Relaxed crystal structures

Ca2ThHf6O16 (R-3), relaxed in r2SCAN:
{"group": "R-3", "cell": {"a": 6.444, "c": 26.408}, "sites": [["Ca", "6c", 0, 0, 0.3342], ["Th", "3a", 0, 0, 0], ["Hf", "18f", 0.0023, 0.38, 0.8842], ["O", "6c", 0, 0, 0.2329], ["O", "6c", 0, 0, 0.4326], ["O", "18f", 0.0058, 0.3188, 0.9592], ["O", "18f", 0.0142, 0.2826, 0.1353]]}

Ba2ThHf6O16 (R-3), relaxed in r2SCAN:
{"group": "R-3", "cell": {"a": 6.544, "c": 27.427}, "sites": [["Ba", "6c", 0, 0, 0.3342], ["Th", "3a", 0, 0, 0], ["Hf", "18f", 0.0023, 0.377, 0.8818], ["O", "6c", 0, 0, 0.23], ["O", "6c", 0, 0, 0.4358], ["O", "18f", 0.006, 0.2933, 0.9529], ["O", "18f", 0.0147, 0.287, 0.1372]]}
